Relaxed structures from a DFT study of HCO adsorbed on Ir(111) precovered with 11.6 F per nm²

They can include metastable forms and reference structures, such as a clean host or a free molecule. Learned potentials proposed many of the starting structures, and made any amorphous part.

A slab (CF12HIr96O), relaxed in rev-vdW-DF2 with the first 64 atoms held:
111
Lattice="10.9144 0 0 -5.4572 9.4522 0 0 0 27.5" pbc="T T F"
Ir 1.364 0.788 6
Ir 4.093 0.788 6
Ir 6.822 0.788 6
Ir 9.55 0.788 6
Ir 0 3.151 6
Ir 2.729 3.151 6
Ir 5.457 3.151 6
Ir 8.186 3.151 6
Ir -1.364 5.514 6
Ir 1.364 5.514 6
Ir 4.093 5.514 6
Ir 6.822 5.514 6
Ir -2.729 7.877 6
Ir 0 7.877 6
Ir 2.729 7.877 6
Ir 5.457 7.877 6
Ir 0 0 8.228
Ir 2.729 0 8.228
Ir 5.457 0 8.228
Ir 8.186 0 8.228
Ir -1.364 2.363 8.228
Ir 1.364 2.363 8.228
Ir 4.093 2.363 8.228
Ir 6.822 2.363 8.228
Ir -2.729 4.726 8.228
Ir 0 4.726 8.228
Ir 2.729 4.726 8.228
Ir 5.457 4.726 8.228
Ir -4.093 7.089 8.228
Ir -1.364 7.089 8.228
Ir 1.364 7.089 8.228
Ir 4.093 7.089 8.228
Ir 0 1.575 10.456
Ir 2.729 1.575 10.456
Ir 5.457 1.575 10.456
Ir 8.186 1.575 10.456
Ir -1.364 3.938 10.456
Ir 1.364 3.938 10.456
Ir 4.093 3.938 10.456
Ir 6.822 3.938 10.456
Ir -2.729 6.301 10.456
Ir 0 6.301 10.456
Ir 2.729 6.301 10.456
Ir 5.457 6.301 10.456
Ir -4.093 8.665 10.456
Ir -1.364 8.665 10.456
Ir 1.364 8.665 10.456
Ir 4.093 8.665 10.456
Ir 1.364 0.788 12.684
Ir 4.093 0.788 12.684
Ir 6.822 0.788 12.684
Ir 9.55 0.788 12.684
Ir 0 3.151 12.684
Ir 2.729 3.151 12.684
Ir 5.457 3.151 12.684
Ir 8.186 3.151 12.684
Ir -1.364 5.514 12.684
Ir 1.364 5.514 12.684
Ir 4.093 5.514 12.684
Ir 6.822 5.514 12.684
Ir -2.729 7.877 12.684
Ir 0 7.877 12.684
Ir 2.729 7.877 12.684
Ir 5.457 7.877 12.684
Ir 4.1 2.339 14.892
Ir -1.354 2.366 14.947
Ir 1.366 2.355 14.946
Ir 6.845 2.352 14.893
Ir -2.714 4.729 14.929
Ir 2.715 4.718 14.878
Ir 5.469 4.731 14.872
Ir 1.347 7.101 14.921
Ir 4.114 7.096 14.916
Ir 2.735 9.443 14.946
Ir -0.004 4.724 14.953
Ir -4.08 7.077 14.955
Ir -1.366 7.085 14.966
Ir -5.446 9.449 14.953
Ir -2.72 9.443 14.956
Ir 0.005 9.451 14.956
Ir 4.084 3.964 17.003
Ir 2.754 6.271 17.031
Ir 0.017 1.577 17.094
Ir 2.765 1.593 17.101
Ir 5.457 1.609 17.102
Ir 8.195 1.567 17.079
Ir -1.376 3.934 17.104
Ir 1.407 3.951 17.096
Ir -2.742 6.269 17.114
Ir 0.032 6.294 17.102
Ir 5.445 6.255 17.104
Ir 4.096 8.632 17.094
Ir -4.082 8.65 17.102
Ir -1.345 8.673 17.112
Ir 1.379 8.653 17.101
Ir 6.784 3.904 17.159
F 8.247 1.546 18.993
F 0.033 1.575 18.986
F 2.828 1.636 19.006
C 6.362 3.315 19.006
F -1.378 3.93 19.007
F 1.497 3.998 19.006
F 5.367 6.148 19.031
F -2.747 6.25 19.016
F 0.062 6.293 19.001
F -4.083 8.646 18.995
F 4.091 8.593 18.993
F -1.329 8.684 19.007
F 1.382 8.66 19.004
O 5.696 2.263 19.126
H 6.69 3.867 19.91

A slab (CF12HIr96O), relaxed in rev-vdW-DF2 with the first 64 atoms held:
111
Lattice="10.9144 0 0 -5.4572 9.4522 0 0 0 27.5" pbc="T T F"
Ir 1.364 0.788 6
Ir 4.093 0.788 6
Ir 6.822 0.788 6
Ir 9.55 0.788 6
Ir 0 3.151 6
Ir 2.729 3.151 6
Ir 5.457 3.151 6
Ir 8.186 3.151 6
Ir -1.364 5.514 6
Ir 1.364 5.514 6
Ir 4.093 5.514 6
Ir 6.822 5.514 6
Ir -2.729 7.877 6
Ir 0 7.877 6
Ir 2.729 7.877 6
Ir 5.457 7.877 6
Ir 0 0 8.228
Ir 2.729 0 8.228
Ir 5.457 0 8.228
Ir 8.186 0 8.228
Ir -1.364 2.363 8.228
Ir 1.364 2.363 8.228
Ir 4.093 2.363 8.228
Ir 6.822 2.363 8.228
Ir -2.729 4.726 8.228
Ir 0 4.726 8.228
Ir 2.729 4.726 8.228
Ir 5.457 4.726 8.228
Ir -4.093 7.089 8.228
Ir -1.364 7.089 8.228
Ir 1.364 7.089 8.228
Ir 4.093 7.089 8.228
Ir 0 1.575 10.456
Ir 2.729 1.575 10.456
Ir 5.457 1.575 10.456
Ir 8.186 1.575 10.456
Ir -1.364 3.938 10.456
Ir 1.364 3.938 10.456
Ir 4.093 3.938 10.456
Ir 6.822 3.938 10.456
Ir -2.729 6.301 10.456
Ir 0 6.301 10.456
Ir 2.729 6.301 10.456
Ir 5.457 6.301 10.456
Ir -4.093 8.665 10.456
Ir -1.364 8.665 10.456
Ir 1.364 8.665 10.456
Ir 4.093 8.665 10.456
Ir 1.364 0.788 12.684
Ir 4.093 0.788 12.684
Ir 6.822 0.788 12.684
Ir 9.55 0.788 12.684
Ir 0 3.151 12.684
Ir 2.729 3.151 12.684
Ir 5.457 3.151 12.684
Ir 8.186 3.151 12.684
Ir -1.364 5.514 12.684
Ir 1.364 5.514 12.684
Ir 4.093 5.514 12.684
Ir 6.822 5.514 12.684
Ir -2.729 7.877 12.684
Ir 0 7.877 12.684
Ir 2.729 7.877 12.684
Ir 5.457 7.877 12.684
Ir 0.006 0.003 14.95
Ir 4.086 2.361 14.896
Ir 6.84 2.359 14.88
Ir -2.709 4.723 14.92
Ir 2.729 4.723 14.947
Ir 5.466 4.725 14.856
Ir -4.065 7.096 14.912
Ir 4.08 7.096 14.916
Ir 0.009 9.427 14.921
Ir -2.721 9.45 14.948
Ir 8.19 0.003 14.95
Ir -1.363 2.364 14.953
Ir 1.366 2.363 14.953
Ir 0.006 4.722 14.967
Ir -1.355 7.078 14.959
Ir 1.367 7.079 14.957
Ir 5.468 1.578 17.015
Ir 5.463 6.292 17.013
Ir 0 1.575 17.1
Ir 2.77 1.585 17.095
Ir 8.153 1.597 17.102
Ir -1.395 3.934 17.108
Ir 1.395 3.932 17.107
Ir 4.136 3.934 17.106
Ir -2.755 6.279 17.098
Ir 0.007 6.296 17.111
Ir 2.769 6.283 17.099
Ir -4.088 8.645 17.097
Ir 4.105 8.645 17.093
Ir -1.349 8.676 17.104
Ir 1.367 8.678 17.101
Ir 6.773 3.94 17.168
F 0.005 1.572 18.992
F 2.843 1.62 19.002
F 8.08 1.617 19.018
F -1.403 3.939 19.011
F 1.412 3.933 19.003
C 6.074 3.946 19.016
F 2.842 6.25 19.006
F -2.824 6.25 19.014
F 0.011 6.295 19.001
F -4.097 8.626 18.996
F 4.117 8.628 18.993
F -1.332 8.696 19.002
F 1.361 8.691 19
O 4.828 3.94 19.153
H 6.726 3.968 19.914

A slab (CF12HIr96O), relaxed in rev-vdW-DF2 with the first 64 atoms held:
111
Lattice="10.9144 0 0 -5.4572 9.4522 0 0 0 27.5" pbc="T T F"
Ir 1.364 0.788 6
Ir 4.093 0.788 6
Ir 6.822 0.788 6
Ir 9.55 0.788 6
Ir 0 3.151 6
Ir 2.729 3.151 6
Ir 5.457 3.151 6
Ir 8.186 3.151 6
Ir -1.364 5.514 6
Ir 1.364 5.514 6
Ir 4.093 5.514 6
Ir 6.822 5.514 6
Ir -2.729 7.877 6
Ir 0 7.877 6
Ir 2.729 7.877 6
Ir 5.457 7.877 6
Ir 0 0 8.228
Ir 2.729 0 8.228
Ir 5.457 0 8.228
Ir 8.186 0 8.228
Ir -1.364 2.363 8.228
Ir 1.364 2.363 8.228
Ir 4.093 2.363 8.228
Ir 6.822 2.363 8.228
Ir -2.729 4.726 8.228
Ir 0 4.726 8.228
Ir 2.729 4.726 8.228
Ir 5.457 4.726 8.228
Ir -4.093 7.089 8.228
Ir -1.364 7.089 8.228
Ir 1.364 7.089 8.228
Ir 4.093 7.089 8.228
Ir 0 1.575 10.456
Ir 2.729 1.575 10.456
Ir 5.457 1.575 10.456
Ir 8.186 1.575 10.456
Ir -1.364 3.938 10.456
Ir 1.364 3.938 10.456
Ir 4.093 3.938 10.456
Ir 6.822 3.938 10.456
Ir -2.729 6.301 10.456
Ir 0 6.301 10.456
Ir 2.729 6.301 10.456
Ir 5.457 6.301 10.456
Ir -4.093 8.665 10.456
Ir -1.364 8.665 10.456
Ir 1.364 8.665 10.456
Ir 4.093 8.665 10.456
Ir 1.364 0.788 12.684
Ir 4.093 0.788 12.684
Ir 6.822 0.788 12.684
Ir 9.55 0.788 12.684
Ir 0 3.151 12.684
Ir 2.729 3.151 12.684
Ir 5.457 3.151 12.684
Ir 8.186 3.151 12.684
Ir -1.364 5.514 12.684
Ir 1.364 5.514 12.684
Ir 4.093 5.514 12.684
Ir 6.822 5.514 12.684
Ir -2.729 7.877 12.684
Ir 0 7.877 12.684
Ir 2.729 7.877 12.684
Ir 5.457 7.877 12.684
Ir 4.082 2.349 14.899
Ir 9.551 2.335 14.917
Ir 1.365 2.36 14.942
Ir 6.83 2.364 14.912
Ir -2.73 4.735 14.906
Ir 0.022 4.72 14.888
Ir 2.738 4.725 14.947
Ir 5.462 4.718 14.936
Ir -4.093 7.089 14.95
Ir -1.366 7.101 14.917
Ir 1.394 7.103 14.926
Ir -2.725 9.448 14.945
Ir 0.012 9.442 14.923
Ir 8.181 0.002 14.95
Ir 4.103 7.08 14.956
Ir -5.453 9.443 14.955
Ir -1.341 3.959 17.034
Ir 0 6.282 17.041
Ir -0.015 1.596 17.091
Ir 2.715 1.567 17.078
Ir 8.173 1.586 17.096
Ir 4.106 3.918 17.103
Ir 6.876 3.945 17.07
Ir 1.35 3.955 17.099
Ir -2.68 6.287 17.091
Ir 2.722 6.283 17.106
Ir 5.464 6.277 17.103
Ir -4.085 8.65 17.096
Ir -1.336 8.662 17.098
Ir 1.347 8.675 17.105
Ir 4.089 8.66 17.102
Ir 5.435 1.618 17.168
F 2.646 1.513 18.991
F -0.04 1.619 18.99
F 8.176 1.608 19.007
C 5.071 2.28 19.014
F 1.309 3.982 19.015
F 7.012 3.958 18.989
F 5.466 6.24 19
F -2.602 6.268 19.001
F 2.705 6.273 19.01
F -4.091 8.637 18.986
F -1.321 8.668 19.009
F 1.331 8.651 19.014
F 4.092 8.658 18.993
O 4.457 3.363 19.109
H 5.379 1.732 19.926

A slab (CF12HIr96O), relaxed in rev-vdW-DF2 with the first 64 atoms held:
111
Lattice="10.9144 0 0 -5.4572 9.4522 0 0 0 27.5" pbc="T T F"
Ir 1.364 0.788 6
Ir 4.093 0.788 6
Ir 6.822 0.788 6
Ir 9.55 0.788 6
Ir 0 3.151 6
Ir 2.729 3.151 6
Ir 5.457 3.151 6
Ir 8.186 3.151 6
Ir -1.364 5.514 6
Ir 1.364 5.514 6
Ir 4.093 5.514 6
Ir 6.822 5.514 6
Ir -2.729 7.877 6
Ir 0 7.877 6
Ir 2.729 7.877 6
Ir 5.457 7.877 6
Ir 0 0 8.228
Ir 2.729 0 8.228
Ir 5.457 0 8.228
Ir 8.186 0 8.228
Ir -1.364 2.363 8.228
Ir 1.364 2.363 8.228
Ir 4.093 2.363 8.228
Ir 6.822 2.363 8.228
Ir -2.729 4.726 8.228
Ir 0 4.726 8.228
Ir 2.729 4.726 8.228
Ir 5.457 4.726 8.228
Ir -4.093 7.089 8.228
Ir -1.364 7.089 8.228
Ir 1.364 7.089 8.228
Ir 4.093 7.089 8.228
Ir 0 1.575 10.456
Ir 2.729 1.575 10.456
Ir 5.457 1.575 10.456
Ir 8.186 1.575 10.456
Ir -1.364 3.938 10.456
Ir 1.364 3.938 10.456
Ir 4.093 3.938 10.456
Ir 6.822 3.938 10.456
Ir -2.729 6.301 10.456
Ir 0 6.301 10.456
Ir 2.729 6.301 10.456
Ir 5.457 6.301 10.456
Ir -4.093 8.665 10.456
Ir -1.364 8.665 10.456
Ir 1.364 8.665 10.456
Ir 4.093 8.665 10.456
Ir 1.364 0.788 12.684
Ir 4.093 0.788 12.684
Ir 6.822 0.788 12.684
Ir 9.55 0.788 12.684
Ir 0 3.151 12.684
Ir 2.729 3.151 12.684
Ir 5.457 3.151 12.684
Ir 8.186 3.151 12.684
Ir -1.364 5.514 12.684
Ir 1.364 5.514 12.684
Ir 4.093 5.514 12.684
Ir 6.822 5.514 12.684
Ir -2.729 7.877 12.684
Ir 0 7.877 12.684
Ir 2.729 7.877 12.684
Ir 5.457 7.877 12.684
Ir 5.464 0.007 14.849
Ir 2.718 0.011 14.916
Ir 8.208 0.006 14.893
Ir 4.087 2.365 14.924
Ir 6.824 2.38 14.895
Ir -2.721 4.722 14.95
Ir 5.454 4.723 14.947
Ir -4.087 7.089 14.948
Ir -1.362 7.069 14.918
Ir 1.371 7.064 14.913
Ir 4.097 7.087 14.946
Ir 0.001 0 14.952
Ir -1.355 2.36 14.956
Ir 1.37 2.363 14.967
Ir 0.006 4.713 14.959
Ir 2.733 4.714 14.958
Ir -1.313 8.684 17.032
Ir 1.337 8.658 17.01
Ir 2.79 1.544 17.108
Ir 8.164 1.549 17.105
Ir -0.006 1.565 17.11
Ir -1.365 3.925 17.106
Ir 1.374 3.932 17.112
Ir 4.111 3.909 17.101
Ir 6.823 3.939 17.08
Ir -2.703 6.32 17.094
Ir 0.006 6.333 17.1
Ir 2.719 6.317 17.093
Ir 5.456 6.307 17.091
Ir -4.064 8.67 17.093
Ir 4.062 8.676 17.092
Ir 5.51 1.529 17.195
F 2.831 1.511 19.022
C 6.265 1.506 19.03
F -0.014 1.562 19.006
F -1.381 3.902 19.003
F 1.377 3.932 19.002
F 4.123 3.901 19.005
F 6.818 3.995 18.995
F 2.709 6.34 18.993
F 5.456 6.319 18.982
F -2.682 6.355 18.991
F 0.013 6.414 19.011
F -4.044 8.668 18.991
F 3.998 8.704 18.999
O 7.51 1.447 19.135
H 5.642 1.573 19.945

A slab (CF12HIr96O), relaxed in rev-vdW-DF2 with the first 64 atoms held:
111
Lattice="10.9144 0 0 -5.4572 9.4522 0 0 0 27.5" pbc="T T F"
Ir 1.364 0.788 6
Ir 4.093 0.788 6
Ir 6.822 0.788 6
Ir 9.55 0.788 6
Ir 0 3.151 6
Ir 2.729 3.151 6
Ir 5.457 3.151 6
Ir 8.186 3.151 6
Ir -1.364 5.514 6
Ir 1.364 5.514 6
Ir 4.093 5.514 6
Ir 6.822 5.514 6
Ir -2.729 7.877 6
Ir 0 7.877 6
Ir 2.729 7.877 6
Ir 5.457 7.877 6
Ir 0 0 8.228
Ir 2.729 0 8.228
Ir 5.457 0 8.228
Ir 8.186 0 8.228
Ir -1.364 2.363 8.228
Ir 1.364 2.363 8.228
Ir 4.093 2.363 8.228
Ir 6.822 2.363 8.228
Ir -2.729 4.726 8.228
Ir 0 4.726 8.228
Ir 2.729 4.726 8.228
Ir 5.457 4.726 8.228
Ir -4.093 7.089 8.228
Ir -1.364 7.089 8.228
Ir 1.364 7.089 8.228
Ir 4.093 7.089 8.228
Ir 0 1.575 10.456
Ir 2.729 1.575 10.456
Ir 5.457 1.575 10.456
Ir 8.186 1.575 10.456
Ir -1.364 3.938 10.456
Ir 1.364 3.938 10.456
Ir 4.093 3.938 10.456
Ir 6.822 3.938 10.456
Ir -2.729 6.301 10.456
Ir 0 6.301 10.456
Ir 2.729 6.301 10.456
Ir 5.457 6.301 10.456
Ir -4.093 8.665 10.456
Ir -1.364 8.665 10.456
Ir 1.364 8.665 10.456
Ir 4.093 8.665 10.456
Ir 1.364 0.788 12.684
Ir 4.093 0.788 12.684
Ir 6.822 0.788 12.684
Ir 9.55 0.788 12.684
Ir 0 3.151 12.684
Ir 2.729 3.151 12.684
Ir 5.457 3.151 12.684
Ir 8.186 3.151 12.684
Ir -1.364 5.514 12.684
Ir 1.364 5.514 12.684
Ir 4.093 5.514 12.684
Ir 6.822 5.514 12.684
Ir -2.729 7.877 12.684
Ir 0 7.877 12.684
Ir 2.729 7.877 12.684
Ir 5.457 7.877 12.684
Ir 8.179 0.006 14.917
Ir 9.556 2.332 14.922
Ir 1.367 2.354 14.948
Ir 0.017 4.728 14.915
Ir 2.74 4.7 14.915
Ir 5.461 4.723 14.945
Ir 8.172 4.734 14.919
Ir -4.09 7.096 14.937
Ir -1.364 7.088 14.947
Ir 1.353 7.102 14.907
Ir 4.096 7.093 14.86
Ir -5.439 9.448 14.92
Ir 5.463 0.005 14.957
Ir 4.105 2.358 14.957
Ir 6.827 2.36 14.957
Ir -2.717 9.451 14.953
Ir -1.362 3.932 17.035
Ir 2.729 6.295 17.01
Ir -0.015 1.567 17.099
Ir 2.735 1.579 17.101
Ir 5.475 1.572 17.106
Ir 8.219 1.555 17.106
Ir 1.359 3.947 17.093
Ir 6.84 3.949 17.101
Ir 4.094 3.965 17.1
Ir -2.728 6.281 17.096
Ir 0.018 6.282 17.092
Ir 5.433 6.31 17.104
Ir 1.409 8.638 17.094
Ir -4.08 8.664 17.088
Ir -1.347 8.653 17.099
Ir 4.11 8.607 17.165
F -0.021 1.571 19.01
F 2.744 1.589 18.992
F 5.479 1.571 18.997
F 8.233 1.563 19.016
F 1.355 3.967 19
F 4.094 4.037 19.006
F 6.853 3.955 19.005
F -2.735 6.27 19.001
F 0.028 6.255 18.999
C 4.396 7.932 19.009
F -1.333 8.649 18.991
F 1.462 8.586 19.012
F -4.048 8.697 18.999
O 4.983 6.833 19.128
H 4.043 8.471 19.912
